Relaxed structures from a DFT study of the gas-phase ligand exchange Si(CH3)3(N(CH3)2) + AlH3 → SiH(CH3)2(N(CH3)2) + AlH2(CH3)

They can include metastable forms and fragments. Learned potentials proposed many of the starting structures.

A free molecule (4 C, 13 H, 1 N and 1 Si atoms, singlet), relaxed in ωB97X-D3(BJ):
19
pbc="F F F"
C 1.002 -0.975 1.254
H 1.598 -1.645 0.601
H 0.893 -1.479 2.232
H 1.587 -0.058 1.421
N -0.297 -0.657 0.696
C -1.133 -1.826 0.498
H -0.686 -2.559 -0.205
H -2.115 -1.529 0.1
H -1.305 -2.349 1.457
Si -0.502 0.711 -0.343
H -1.975 0.915 -0.459
C 0.309 2.215 0.413
H -0.026 2.374 1.45
H 1.407 2.133 0.412
H 0.047 3.112 -0.172
C 0.188 0.446 -2.066
H -0.273 -0.43 -2.55
H 1.278 0.278 -2.031
H 0.003 1.323 -2.708
